Relaxed structures from a DFT study of interstitial H at the intrinsic stacking fault on (111) in CdTe (F-43m)

They can include metastable forms and reference structures, such as a clean host or a free molecule. Learned potentials proposed many of the starting structures, and made any amorphous part.

A guest at one site (Cd60HTe60, charge +1), relaxed in r2SCAN:
121
Lattice="13.9106 -8.0313 0 0 16.0625 0 0 0 18.9464" pbc="T T T"
H 1.605 0.928 2.155
Te 0.253 0.146 2.725
Te 6.955 -4.014 2.828
Te 11.564 -3.993 2.818
Te 4.67 -0.003 2.837
Te 9.282 -0.008 2.818
Te 2.333 4.045 2.836
Te 6.96 4.019 2.834
Te 11.614 3.96 2.796
Te 0.002 8.03 2.828
Te 4.634 8.043 2.818
Te 9.237 8.078 2.796
Te 2.324 12.011 2.818
Cd 9.264 -5.312 3.822
Cd 6.985 -1.345 3.788
Cd 11.596 -1.32 3.79
Cd 9.26 2.645 3.774
Cd 4.641 2.68 3.79
Cd 2.327 6.721 3.788
Cd 6.921 6.697 3.774
Cd 0.032 10.679 3.822
Cd 4.655 10.702 3.791
Cd 13.884 -5.162 3.87
Cd 2.471 14.605 3.87
Cd 11.032 6.369 4.011
Te 9.253 -5.341 6.639
Te 6.962 -1.33 6.62
Te 11.597 -1.341 6.622
Te 4.65 2.685 6.621
Te 9.284 2.692 6.611
Te 2.329 6.694 6.62
Te 6.973 6.694 6.611
Te 0.001 10.684 6.639
Te 4.637 10.714 6.622
Te 2.33 -1.337 6.666
Te 0.007 2.687 6.666
Te 11.618 6.708 6.687
Cd 11.569 -6.637 7.593
Cd 4.665 -2.682 7.595
Cd 9.275 -2.658 7.586
Cd 6.969 1.346 7.57
Cd 11.576 1.328 7.583
Cd 2.348 1.355 7.59
Cd 9.266 5.35 7.617
Cd 0.01 5.381 7.596
Cd 4.65 5.363 7.57
Cd 2.336 9.361 7.586
Cd 6.938 9.361 7.583
Cd 0.037 13.337 7.594
Te 11.592 -6.693 10.424
Te 4.644 -2.679 10.427
Te 9.276 -2.674 10.42
Te 2.321 1.34 10.423
Te 6.958 1.337 10.408
Te 11.59 1.338 10.417
Te 0.002 5.361 10.427
Te 4.637 5.357 10.408
Te 9.268 5.351 10.44
Te 2.322 9.37 10.42
Te 6.954 9.368 10.417
Te 0 13.385 10.424
Cd 9.268 -5.351 11.36
Cd 2.325 -1.34 11.363
Cd 6.96 -1.334 11.368
Cd 11.591 -1.336 11.371
Cd 0.002 2.683 11.363
Cd 4.646 2.682 11.353
Cd 9.271 2.665 11.372
Cd 2.324 6.694 11.368
Cd 6.944 6.696 11.372
Cd 11.59 6.692 11.368
Cd 0 10.702 11.36
Cd 4.639 10.706 11.371
Te 2.319 -1.34 14.205
Te 6.954 -1.336 14.209
Te 11.59 -1.341 14.211
Te 0 2.678 14.205
Te 4.649 2.684 14.194
Te 9.272 2.669 14.212
Te 13.909 2.665 14.201
Te 2.32 6.69 14.209
Te 6.948 6.695 14.212
Te 11.591 6.692 14.21
Te 4.634 10.708 14.211
Te 9.262 10.713 14.201
Cd 11.582 -6.685 15.118
Cd 4.638 -2.678 15.142
Cd 9.27 -2.675 15.144
Cd 2.333 1.347 15.111
Cd 11.591 1.334 15.148
Cd 9.266 5.35 15.125
Cd 0 5.355 15.142
Cd 2.318 9.366 15.144
Cd 6.951 9.371 15.148
Cd 0.002 13.372 15.118
Cd 6.952 1.336 15.153
Cd 4.634 5.352 15.153
Te 11.553 -6.671 17.968
Te 4.642 -2.681 17.986
Te 9.266 -2.677 17.986
Te 2.324 1.342 17.957
Te 6.94 1.332 17.995
Te 11.586 1.329 17.991
Te 4.624 5.344 17.995
Te 9.245 5.337 17.974
Te -0.001 5.36 17.986
Te 2.314 9.363 17.986
Te 6.944 9.369 17.99
Te 0 13.341 17.968
Cd 13.873 8.009 18.714
Cd 11.593 -3.99 18.918
Cd 4.628 -0.014 18.935
Cd 9.261 -0.002 18.923
Cd 13.909 0.004 18.934
Cd 2.302 4.015 18.935
Cd 6.931 4.001 18.942
Cd 11.561 4.013 18.879
Cd 4.629 8.021 18.923
Cd 9.256 8.005 18.879
Cd 2.341 12.034 18.919
Cd 6.958 12.043 18.934

A guest at one site (Cd60HTe60, charge +1), relaxed in r2SCAN:
121
Lattice="13.9106 -8.0313 0 0 16.0625 0 0 0 18.9464" pbc="T T T"
Cd 6.982 -4.023 0.001
Cd 11.56 -4.024 0.034
Cd 9.282 -0.003 0.002
Cd 6.994 4.007 0.034
Cd 11.573 4.008 0.001
Cd 9.272 8.028 0.002
Cd 2.322 12.025 0.008
Cd 4.802 -0.103 0.059
Cd 13.752 7.929 0.059
Cd 2.322 4.712 0.241
Te 6.954 -4.01 2.832
Te 9.273 0.009 2.833
Te 11.601 4.021 2.832
Te 0.007 8.031 2.827
Te 4.636 8.031 2.827
Te 9.282 8.04 2.833
Te 2.322 12.043 2.835
Te 11.574 -3.996 2.851
Te 0.004 0.003 2.858
Te 4.64 0.003 2.858
Te 2.322 4.018 2.916
Te 6.98 4.036 2.851
Cd 13.859 -5.351 3.795
Cd 6.971 -1.341 3.795
Cd 11.593 -1.311 3.79
Cd 4.695 2.68 3.795
Cd 9.295 2.679 3.793
Cd 2.322 6.731 3.836
Cd 6.962 6.72 3.79
Cd 11.583 6.69 3.796
Cd 0.001 10.707 3.781
Cd 4.642 10.707 3.781
Cd 9.259 10.71 3.793
Cd 2.322 14.706 3.793
Te 9.275 -5.35 6.623
Te 2.322 -1.338 6.623
Te 6.961 -1.334 6.623
Te 11.593 -1.331 6.62
Te 0.005 2.681 6.624
Te 4.639 2.681 6.624
Te 9.279 2.682 6.623
Te 6.961 6.7 6.62
Te 11.593 6.698 6.624
Te 0 10.71 6.614
Te 4.644 10.71 6.614
Te 2.322 6.707 6.651
Cd 11.592 -6.688 7.566
Cd 4.645 -2.679 7.559
Cd 9.278 -2.674 7.568
Cd 13.905 -2.671 7.567
Cd 2.322 1.337 7.57
Cd 6.962 1.343 7.566
Cd 11.596 1.344 7.573
Cd 4.649 5.36 7.567
Cd 9.276 5.358 7.568
Cd 2.322 9.394 7.573
Cd 6.958 9.375 7.573
Cd -0.001 13.384 7.559
Te 11.592 -6.692 10.408
Te 4.649 -2.68 10.401
Te 9.279 -2.675 10.409
Te 2.322 1.338 10.415
Te 6.962 1.339 10.408
Te 11.595 1.34 10.413
Te 0 5.358 10.409
Te 4.643 5.358 10.409
Te 9.275 5.356 10.409
Te 13.905 5.351 10.401
Te 2.322 9.381 10.411
Te 6.96 9.371 10.413
Cd 13.908 -5.351 11.338
Cd 6.961 -1.337 11.348
Cd 4.646 2.681 11.338
Cd 2.322 6.7 11.33
Cd 11.593 6.694 11.347
Cd 2.322 14.708 11.319
Cd 9.277 -5.351 11.351
Cd 11.592 -1.335 11.354
Cd 9.278 2.681 11.351
Cd 6.962 6.696 11.354
Cd 0.001 10.71 11.354
Cd 4.643 10.71 11.353
Te 9.277 -5.353 14.198
Te 13.892 -5.342 14.194
Te 6.967 -1.342 14.196
Te 11.593 -1.339 14.201
Te 4.662 2.689 14.194
Te 9.277 2.678 14.198
Te 2.322 6.721 14.183
Te 6.961 6.692 14.201
Te 11.587 6.689 14.196
Te 0 10.705 14.199
Te 4.644 10.705 14.199
Te 2.322 14.679 14.173
Cd 2.322 1.328 14.933
Cd 4.661 -2.685 15.133
Cd 9.281 -2.683 15.145
Cd 6.974 1.325 15.134
Cd 11.593 1.339 15.135
Cd 9.273 5.348 15.145
Cd 13.894 5.347 15.133
Cd 0.021 5.377 15.098
Cd 4.622 5.376 15.098
Cd 6.961 9.37 15.135
Cd 11.581 9.357 15.134
Cd 2.322 9.393 15.151
Te 2.322 0.94 17.844
Te 11.58 -6.679 17.981
Te 9.279 -2.67 17.986
Te 13.849 -2.641 17.961
Te 6.974 1.352 17.981
Te 11.572 1.35 17.976
Te 13.907 5.309 17.979
Te 4.706 5.39 17.961
Te 9.275 5.361 17.986
Te 2.322 9.357 17.99
Te 6.982 9.381 17.976
Te 4.648 13.34 17.979
H 2.323 2.519 18.397
Cd 13.88 0.05 18.938
Cd 4.674 8.081 18.938

A guest at one site (Cd60HTe60, charge +1), relaxed in r2SCAN:
121
Lattice="13.9106 -8.0313 0 0 16.0625 0 0 0 18.9464" pbc="T T T"
Cd 11.583 -4.006 0.009
Cd 13.907 0.02 0.007
Cd 11.59 4.018 -0.002
Cd 4.638 8.039 -0.002
Cd 9.259 8.031 0.007
Te 6.955 -4.012 2.829
Te 11.592 -4.011 2.845
Te 0.004 0.003 2.832
Te 4.639 0.003 2.819
Te 9.274 0.005 2.829
Te 2.321 4.017 2.832
Te 6.97 4.023 2.823
Te 11.598 4.02 2.834
Te 0 8.036 2.841
Te 4.639 8.031 2.834
Te 9.273 8.036 2.841
Te 2.323 12.037 2.823
Cd 4.654 2.684 3.738
Cd 2.325 14.712 3.738
Cd 9.269 -5.349 3.769
Cd 6.957 -1.335 3.761
Cd 11.589 -1.33 3.769
Cd 0.003 2.68 3.761
Cd 9.281 2.681 3.767
Cd 2.32 6.697 3.765
Cd 6.956 6.694 3.772
Cd 11.593 6.696 3.765
Cd 0.003 10.714 3.772
Cd 4.641 10.707 3.767
Te 9.264 -5.342 6.612
Te 13.908 -5.348 6.621
Te 6.958 -1.336 6.607
Te 11.581 -1.33 6.612
Te 4.676 2.694 6.584
Te 9.286 2.687 6.608
Te 2.319 6.698 6.612
Te 6.961 6.691 6.613
Te 11.592 6.696 6.612
Te 0.008 10.711 6.613
Te 4.639 10.7 6.608
Te 2.327 14.689 6.584
Cd 2.342 1.329 7.363
Cd 13.902 -2.659 7.518
Cd 6.981 1.337 7.545
Cd 4.638 5.365 7.545
Cd 13.906 5.354 7.545
Cd 11.576 9.375 7.518
Cd 4.655 13.37 7.545
Cd 9.269 -2.67 7.567
Cd 11.599 1.347 7.552
Cd 9.276 5.356 7.564
Cd 2.321 9.374 7.564
Cd 6.955 9.366 7.552
Te 2.666 1.142 10.283
Te 4.678 -2.702 10.397
Te 9.291 -2.682 10.413
Te 7.001 1.322 10.397
Te 11.597 1.369 10.397
Te 0.008 5.435 10.386
Te 4.634 5.381 10.398
Te 9.275 5.364 10.41
Te 13.89 5.35 10.398
Te 11.53 9.328 10.386
Te 2.314 9.37 10.41
Te 6.935 9.357 10.397
H 1.291 1.936 10.808
Cd 6.98 -1.349 11.384
Cd 11.571 -1.279 11.365
Cd 9.292 2.696 11.372
Cd 4.815 2.775 11.426
Cd 2.348 6.721 11.422
Cd 6.964 6.696 11.374
Cd 11.586 6.66 11.422
Cd 0.005 10.706 11.374
Cd 4.634 10.689 11.372
Cd 9.216 10.703 11.365
Cd 2.326 14.527 11.426
Cd 13.298 -4.996 11.611
Te 9.269 -5.347 14.205
Te 6.956 -1.334 14.215
Te 11.588 -1.331 14.205
Te 4.654 2.696 14.23
Te 9.278 2.683 14.208
Te 2.316 6.696 14.242
Te 6.958 6.698 14.211
Te 11.592 6.7 14.242
Te 0 10.71 14.21
Te 4.637 10.708 14.208
Te 2.314 14.706 14.23
Te 13.895 -5.34 14.292
Cd 2.36 1.319 15.144
Cd 4.653 -2.688 15.17
Cd 9.273 -2.672 15.164
Cd 13.897 -2.633 15.208
Cd 6.977 1.337 15.17
Cd 11.593 1.345 15.163
Cd 13.897 5.34 15.185
Cd 4.646 5.38 15.185
Cd 9.266 5.353 15.168
Cd 2.319 9.384 15.168
Cd 6.954 9.373 15.163
Cd 11.551 9.367 15.208
Te 11.582 -6.687 18.028
Te 4.638 -2.673 17.998
Te 9.273 -2.672 17.996
Te 13.905 -2.664 18.028
Te 2.311 1.347 17.977
Te 6.956 1.342 17.998
Te 11.59 1.344 17.996
Te 4.64 5.359 18.011
Te 9.277 5.36 17.999
Te 2.318 9.371 17.999
Te 6.953 9.375 17.996
Te 0.001 13.387 18.011
Cd 6.956 -4.012 18.94
Cd -0.001 0.004 18.94
Cd 4.632 0.007 18.928
Cd 9.274 0.004 18.939
Cd 2.319 4.021 18.94
Cd 6.964 4.019 18.935
Cd 2.323 12.045 18.935

A guest at one site (Cd60HTe60, charge +1), relaxed in r2SCAN:
121
Lattice="13.9106 -8.0313 0 0 16.0625 0 0 0 18.9464" pbc="T T T"
Te 6.956 -4.015 2.83
Te 11.569 -3.997 2.814
Te 0.006 0.006 2.838
Te 4.635 0.006 2.838
Te 9.277 0.006 2.83
Te 2.321 4.015 2.838
Te 6.983 4.034 2.814
Te 11.596 4.017 2.83
Te -0.001 8.034 2.83
Te 4.642 8.034 2.83
Te 9.275 8.037 2.83
Te 2.32 12.021 2.814
Cd 13.876 -5.33 3.723
Cd 4.675 2.701 3.723
Cd 2.321 14.686 3.723
Cd 9.27 -5.353 3.772
Cd 6.961 -1.338 3.752
Cd 11.593 -1.328 3.772
Cd 9.282 2.678 3.772
Cd 13.907 2.676 3.772
Cd 2.321 6.701 3.752
Cd 6.958 6.703 3.772
Cd 11.59 6.694 3.752
Cd 4.644 10.708 3.772
Te 9.272 -5.349 6.613
Te 13.844 -5.312 6.59
Te 6.976 -1.346 6.599
Te 11.591 -1.334 6.613
Te 4.706 2.719 6.591
Te 9.279 2.682 6.613
Te 2.32 6.718 6.599
Te 6.96 6.697 6.613
Te 11.575 6.685 6.599
Te 0.001 10.708 6.613
Te 4.639 10.708 6.613
Te 2.32 14.648 6.59
Cd 2.319 1.34 6.826
Cd 4.69 -2.69 7.564
Cd 9.288 -2.681 7.577
Cd 6.996 1.305 7.564
Cd 11.594 1.341 7.564
Cd 13.861 5.342 7.564
Cd 0.014 5.409 7.564
Cd 4.626 5.409 7.564
Cd 9.264 5.35 7.577
Cd 11.555 9.337 7.564
Cd 2.32 9.387 7.577
Cd 6.957 9.373 7.564
H 2.322 1.346 9.154
Te 4.664 -2.685 10.405
Te 9.277 -2.675 10.416
Te 6.979 1.326 10.405
Te 11.594 1.342 10.406
Te 13.888 5.347 10.405
Te 0.005 5.384 10.405
Te 4.636 5.384 10.406
Te 9.274 5.356 10.416
Te 2.32 9.375 10.416
Te 6.957 9.373 10.406
Te 11.573 9.357 10.405
Te 2.321 1.342 10.827
Cd 13.746 -5.255 11.437
Cd 6.97 -1.343 11.395
Cd 11.584 -1.323 11.371
Cd 9.291 2.683 11.372
Cd 13.907 2.666 11.372
Cd 4.806 2.777 11.438
Cd 2.32 6.711 11.395
Cd 6.967 6.708 11.371
Cd 11.581 6.689 11.395
Cd 4.644 10.697 11.371
Cd 9.26 10.714 11.371
Cd 2.321 14.535 11.436
Te 9.275 -5.351 14.208
Te 6.956 -1.334 14.223
Te 11.594 -1.334 14.208
Te 9.277 2.68 14.209
Te 2.321 6.695 14.223
Te 6.958 6.697 14.208
Te 11.595 6.697 14.223
Te 0.002 10.711 14.208
Te 4.639 10.711 14.208
Te 13.9 -5.344 14.254
Te 4.651 2.688 14.255
Te 2.32 14.713 14.253
Cd 4.654 -2.688 15.179
Cd 9.279 -2.675 15.155
Cd 13.908 -2.653 15.179
Cd 2.32 1.342 15.179
Cd 6.978 1.336 15.18
Cd 11.594 1.342 15.155
Cd 13.898 5.343 15.179
Cd 4.644 5.378 15.179
Cd 9.272 5.356 15.156
Cd 2.321 9.377 15.155
Cd 6.957 9.373 15.155
Cd 11.574 9.367 15.179
Te 11.591 -6.691 18.009
Te 4.642 -2.676 18.009
Te 9.271 -2.671 17.99
Te 2.32 1.342 18.007
Te 6.961 1.34 18.009
Te 11.594 1.342 17.99
Te 0.002 5.362 18.009
Te 4.639 5.362 18.009
Te 9.281 5.361 17.99
Te 13.909 5.356 18.009
Te 2.321 9.367 17.99
Te 6.957 9.373 17.99
Cd 6.963 -4.018 18.938
Cd 11.586 -4.008 18.921
Cd -0.001 0.001 18.942
Cd 4.642 0.001 18.942
Cd 9.284 0.002 18.938
Cd 2.321 4.023 18.942
Cd 6.965 4.024 18.921
Cd 11.589 4.013 18.938
Cd 0 8.042 18.938
Cd 4.642 8.042 18.938
Cd 9.268 8.033 18.938
Cd 2.32 12.041 18.921

A guest at one site (Cd60HTe60, charge +1), relaxed in r2SCAN:
121
Lattice="13.9106 -8.0313 0 0 16.0625 0 0 0 18.9464" pbc="T T T"
Te 0.003 15.666 2.688
Te 6.96 -4.007 2.829
Te 11.529 -3.978 2.803
Te 4.655 0.015 2.823
Te 9.253 0.013 2.818
Te 6.956 4.023 2.829
Te 11.588 3.971 2.821
Te 2.387 4.053 2.803
Te 0.003 8.02 2.833
Te 4.663 8.044 2.818
Te 9.261 8.046 2.823
Te 2.328 12.002 2.821
H 0.003 1.181 3.247
Cd 6.963 -1.34 3.791
Cd 11.561 -1.288 3.78
Cd 4.675 2.67 3.822
Cd 9.254 2.671 3.79
Cd 11.433 6.591 3.847
Cd 2.355 6.743 3.78
Cd 6.953 6.69 3.791
Cd 0.003 10.688 3.797
Cd 4.663 10.702 3.79
Cd 9.241 10.701 3.822
Cd 2.484 14.621 3.847
Cd 0.003 3.375 4.027
Te 9.254 -5.332 6.639
Te 2.32 -1.335 6.647
Te 6.952 -1.328 6.622
Te 11.599 -1.338 6.616
Te 4.661 2.699 6.639
Te 9.281 2.685 6.621
Te 2.317 6.693 6.616
Te 6.963 6.703 6.622
Te 11.595 6.697 6.647
Te 0.002 10.705 6.625
Te 4.635 10.716 6.621
Te 0.002 2.681 6.702
Cd 4.651 -2.679 7.592
Cd 9.273 -2.648 7.584
Cd 2.376 1.343 7.587
Cd 6.976 1.341 7.586
Cd 11.591 1.339 7.575
Cd 0.002 5.393 7.631
Cd 4.643 5.384 7.584
Cd 9.265 5.353 7.592
Cd 2.324 9.37 7.574
Cd 6.94 9.372 7.586
Cd 11.539 9.375 7.587
Cd 0.002 13.368 7.587
Te 11.595 -6.688 10.42
Te 4.642 -2.672 10.425
Te 9.276 -2.67 10.418
Te 2.32 1.343 10.42
Te 6.959 1.343 10.421
Te 11.591 1.345 10.411
Te 4.64 5.361 10.418
Te 9.274 5.359 10.425
Te 2.325 9.377 10.411
Te 6.956 9.374 10.421
Te 0.002 13.39 10.421
Te 0.002 5.372 10.451
Cd 9.273 -5.347 11.362
Cd 2.323 -1.336 11.367
Cd 6.959 -1.332 11.37
Cd 11.582 -1.323 11.374
Cd 0.002 2.684 11.366
Cd 4.642 2.684 11.362
Cd 9.276 2.681 11.369
Cd 2.333 6.709 11.374
Cd 6.956 6.699 11.37
Cd 11.592 6.695 11.367
Cd 0.002 10.707 11.354
Cd 4.639 10.712 11.368
Te 9.271 -5.348 14.203
Te 2.321 -1.335 14.209
Te 6.957 -1.334 14.211
Te 11.588 -1.334 14.212
Te 0.003 2.679 14.209
Te 4.645 2.684 14.203
Te 9.277 2.68 14.21
Te 2.328 6.697 14.212
Te 6.958 6.697 14.211
Te 11.594 6.696 14.209
Te 0.003 10.697 14.195
Te 4.639 10.711 14.21
Cd 11.587 -6.686 15.131
Cd 4.641 -2.675 15.142
Cd 9.272 -2.674 15.149
Cd 2.329 1.346 15.131
Cd 6.959 1.342 15.145
Cd 11.594 1.342 15.147
Cd 0.003 5.362 15.124
Cd 4.644 5.357 15.149
Cd 9.275 5.356 15.142
Cd 2.322 9.374 15.147
Cd 6.957 9.373 15.145
Cd 0.003 13.371 15.114
Te 11.573 -6.68 17.982
Te 4.648 -2.679 17.987
Te 9.273 -2.676 17.992
Te 6.958 1.341 17.987
Te 11.593 1.337 17.988
Te 2.343 1.351 17.982
Te 0.003 5.382 17.973
Te 4.643 5.355 17.992
Te 9.269 5.352 17.987
Te 2.324 9.368 17.988
Te 6.958 9.372 17.987
Te 0.003 13.343 17.963
Cd 0.003 16.054 18.724
Cd 11.612 -3.992 18.887
Cd 4.655 -0.012 18.923
Cd 9.275 0.002 18.924
Cd 2.304 4.039 18.887
Cd 6.955 4.011 18.935
Cd 11.575 4.009 18.922
Cd 4.642 8.033 18.924
Cd 9.262 8.019 18.923
Cd 0.003 8.054 18.941
Cd 2.341 12.04 18.922
Cd 6.961 12.042 18.935

A guest at one site (Cd60HTe60, charge +1), relaxed in r2SCAN:
121
Lattice="13.9106 -8.0313 0 0 16.0625 0 0 0 18.9464" pbc="T T T"
Cd 6.976 -4.023 0
Cd 6.939 4.009 0
Cd 0.002 8.057 0
H 0.002 0.004 1.588
Te 6.956 -4.011 2.833
Te 11.573 -4.001 2.825
Te 4.658 0.016 2.825
Te 9.276 0.004 2.827
Te 2.341 4.03 2.825
Te 6.959 4.021 2.833
Te 11.595 3.996 2.825
Te 0.002 8.033 2.833
Te 4.639 8.035 2.827
Te 9.256 8.048 2.825
Te 2.319 12.027 2.825
Te 0.002 0.004 3.261
Cd 9.262 -5.343 3.802
Cd 6.972 -1.338 3.785
Cd 11.59 -1.32 3.785
Cd 4.652 2.688 3.802
Cd 9.265 2.671 3.785
Cd 2.325 6.711 3.785
Cd 6.943 6.693 3.785
Cd 0.002 10.697 3.802
Cd 4.65 10.702 3.785
Cd 2.488 -1.432 3.863
Cd 0.002 2.875 3.863
Cd 11.427 6.6 3.863
Te 9.27 -5.347 6.628
Te 6.955 -1.335 6.618
Te 11.595 -1.337 6.618
Te 4.645 2.684 6.628
Te 9.277 2.683 6.618
Te 2.319 6.694 6.618
Te 6.96 6.697 6.618
Te 0.002 10.705 6.628
Te 4.638 10.714 6.618
Te 2.331 -1.341 6.673
Te 0.002 2.693 6.673
Te 11.584 6.69 6.673
Cd 11.576 -6.678 7.592
Cd 4.662 -2.687 7.602
Cd 9.274 -2.664 7.569
Cd 6.966 1.339 7.569
Cd 11.587 1.337 7.569
Cd 2.339 1.353 7.591
Cd 9.252 5.345 7.602
Cd 0.002 5.385 7.602
Cd 4.64 5.367 7.569
Cd 2.327 9.368 7.569
Cd 6.949 9.37 7.569
Cd 0.002 13.368 7.592
Te 11.594 -6.689 10.428
Te 4.644 -2.676 10.434
Te 9.277 -2.669 10.408
Te 2.321 1.343 10.428
Te 6.96 1.339 10.408
Te 11.59 1.341 10.408
Te 0.002 5.364 10.434
Te 4.638 5.362 10.408
Te 9.27 5.355 10.434
Te 2.324 9.372 10.408
Te 6.954 9.371 10.408
Te 0.002 13.389 10.428
Cd 9.267 -5.345 11.343
Cd 4.648 2.686 11.343
Cd 0.002 10.702 11.344
Cd 2.324 -1.337 11.366
Cd 6.965 -1.332 11.363
Cd 11.588 -1.33 11.363
Cd 0.002 2.685 11.366
Cd 9.274 2.673 11.363
Cd 2.327 6.701 11.363
Cd 6.95 6.699 11.363
Cd 11.591 6.695 11.366
Cd 4.64 10.704 11.363
Te 9.249 -5.335 14.187
Te 2.316 -1.332 14.215
Te 6.959 -1.33 14.206
Te 11.589 -1.335 14.206
Te 0.002 2.676 14.215
Te 4.666 2.697 14.187
Te 9.278 2.677 14.206
Te 2.325 6.697 14.206
Te 6.955 6.701 14.206
Te 11.598 6.699 14.215
Te 0.002 10.682 14.188
Te 4.636 10.708 14.206
Cd 11.557 -6.667 15.1
Cd 4.643 -2.676 15.124
Cd 9.274 -2.667 15.15
Cd 6.964 1.341 15.15
Cd 11.59 1.338 15.149
Cd 2.358 1.364 15.101
Cd 0.002 5.363 15.123
Cd 4.64 5.365 15.15
Cd 9.272 5.356 15.124
Cd 2.325 9.37 15.15
Cd 6.951 9.372 15.149
Cd 0.002 13.347 15.1
Te 11.526 -6.65 17.967
Te 4.664 -2.687 17.971
Te 9.277 -2.672 17.99
Te 6.958 1.34 17.99
Te 11.592 1.343 17.99
Te 2.388 1.381 17.967
Te 9.251 5.344 17.971
Te 0.002 5.387 17.971
Te 4.637 5.359 17.99
Te 2.322 9.374 17.99
Te 6.956 9.371 17.99
Te 0.002 13.311 17.966
Cd 0.002 0.003 18.198
Cd 11.615 -3.958 18.935
Cd 4.675 -0.04 18.936
Cd 9.276 0.004 18.937
Cd 11.538 4.01 18.936
Cd 2.3 4.073 18.935
Cd 4.639 8.035 18.937
Cd 9.239 7.991 18.936
Cd 2.377 12.042 18.935

A guest at one site (Cd60HTe60, charge +1), relaxed in r2SCAN:
121
Lattice="13.9106 -8.0313 0 0 16.0625 0 0 0 18.9464" pbc="T T T"
Te 6.959 -4.012 2.829
Te 11.594 -4.014 2.829
Te 4.639 -0.074 2.804
Te 9.301 -0.011 2.811
Te 11.595 4.018 2.829
Te 2.253 4.058 2.804
Te 7.025 4.058 2.804
Te 0.003 8.036 2.829
Te 9.275 8.036 2.829
Te 13.888 8.021 2.811
Te 4.639 8.063 2.811
Te 2.319 12.051 2.829
Cd 4.639 2.681 3.036
Cd 9.276 -5.351 3.774
Cd 13.877 -5.394 3.773
Cd 7.013 -1.345 3.773
Cd 11.613 -1.346 3.787
Cd 9.312 2.638 3.773
Cd 2.34 6.749 3.773
Cd 6.938 6.749 3.773
Cd 11.576 6.686 3.787
Cd 0.002 10.712 3.774
Cd 4.639 10.734 3.787
Cd 2.265 14.718 3.773
H 4.639 2.68 5.36
Te 9.276 -5.35 6.611
Te 13.893 -5.336 6.61
Te 6.955 -1.359 6.61
Te 11.592 -1.333 6.621
Te 9.296 2.695 6.61
Te 2.298 6.706 6.61
Te 6.98 6.706 6.61
Te 11.597 6.698 6.621
Te 0.002 10.712 6.611
Te 4.639 10.709 6.621
Te 2.323 14.703 6.61
Te 4.639 2.681 7.034
Cd 9.284 -2.685 7.576
Cd 13.898 -2.665 7.597
Cd 2.154 1.246 7.647
Cd 7.124 1.246 7.647
Cd 11.609 1.341 7.575
Cd 13.904 5.346 7.576
Cd 9.291 5.366 7.597
Cd 4.639 5.551 7.647
Cd 2.315 9.387 7.576
Cd 6.963 9.387 7.576
Cd 11.58 9.372 7.576
Cd 4.639 13.372 7.597
Te 11.593 -6.689 10.412
Te 4.639 -2.672 10.427
Te 9.276 -2.675 10.412
Te 11.596 1.343 10.412
Te 0.003 5.357 10.427
Te 9.275 5.357 10.427
Te 2.32 9.374 10.412
Te 6.958 9.374 10.412
Te 0.002 13.388 10.412
Te 2.309 1.336 10.462
Te 6.969 1.335 10.462
Te 4.639 5.371 10.462
Cd 9.276 -5.351 11.364
Cd 13.892 -5.345 11.389
Cd 6.963 -1.356 11.389
Cd 11.59 -1.332 11.364
Cd 4.639 2.681 11.392
Cd 9.297 2.686 11.389
Cd 2.306 6.712 11.389
Cd 6.972 6.712 11.389
Cd 11.599 6.699 11.364
Cd 0.002 10.712 11.364
Cd 4.639 10.707 11.364
Cd 2.315 14.707 11.389
Te 9.276 -5.351 14.204
Te 2.32 -1.338 14.223
Te 6.959 -1.338 14.223
Te 11.586 -1.33 14.203
Te -0.001 2.682 14.223
Te 4.639 2.681 14.223
Te 9.28 2.682 14.223
Te 2.318 6.699 14.223
Te 6.96 6.699 14.223
Te 11.603 6.701 14.203
Te 0.002 10.712 14.204
Te 4.639 10.703 14.203
Cd 13.901 -2.667 15.138
Cd 9.288 5.365 15.138
Cd 4.639 13.376 15.138
Cd 11.587 -6.689 15.152
Cd 9.28 -2.679 15.152
Cd 2.317 1.34 15.155
Cd 6.962 1.34 15.155
Cd 11.602 1.342 15.152
Cd 4.639 5.363 15.155
Cd 2.317 9.38 15.152
Cd 6.961 9.38 15.152
Cd -0.001 13.383 15.152
Te 11.592 -6.686 17.991
Te 9.275 -2.677 17.991
Te 13.886 -2.658 17.977
Te 2.324 1.344 17.999
Te 6.954 1.344 17.999
Te 11.596 1.345 17.991
Te 4.639 5.354 17.999
Te 9.303 5.373 17.977
Te 2.317 9.374 17.991
Te 6.961 9.374 17.991
Te 0.004 13.386 17.991
Te 4.639 13.358 17.977
Cd 13.908 -8.03 18.911
Cd 6.963 -4.016 18.935
Cd 11.588 -4.015 18.935
Cd 4.639 -0.038 18.884
Cd 9.28 0.001 18.911
Cd 2.284 4.04 18.884
Cd 6.994 4.04 18.884
Cd 11.601 4.016 18.935
Cd 0.002 8.042 18.935
Cd 4.639 8.04 18.911
Cd 9.276 8.042 18.935
Cd 2.315 12.047 18.935
